Relaxed point defects in Sm3PtPd2Sc3 (P-62m)

Each is one defect in a periodic cell, named by the atoms that it adds and removes. Nearby atoms may have rearranged, and its site needn't be the most stable one. Unless it was free, the lattice is the bulk crystal's, which may come from another functional.

One interstitial H atom (HPd4Pt2Sc6Sm6), relaxed in r2SCAN with the lattice free:
19
Lattice="-3.5482 -6.3183 0 7.0966 0.0001 0 0 0 9.4364" pbc="T T T"
Sm 2.106 -3.713 0.012
Sm 5.654 -2.518 0.012
Pt 3.457 -6.274 0.072
Sc 1.681 -6.274 2.356
Sc -2.611 -4.716 2.356
Pd 0.026 -4.123 2.356
Pd 3.574 -2.107 2.356
Sc 0.937 -1.515 2.356
Pt 3.457 -6.274 4.64
Sm 2.106 -3.713 4.7
Sm 5.654 -2.518 4.7
Sm -0.684 -6.274 4.787
H -1.34 -6.274 7.074
Sc 1.81 -6.274 7.074
Sc -2.575 -4.681 7.074
Pd 0.107 -4.076 7.074
Pd 3.655 -2.154 7.074
Sc 0.974 -1.55 7.074
Sm -0.684 -6.274 9.362
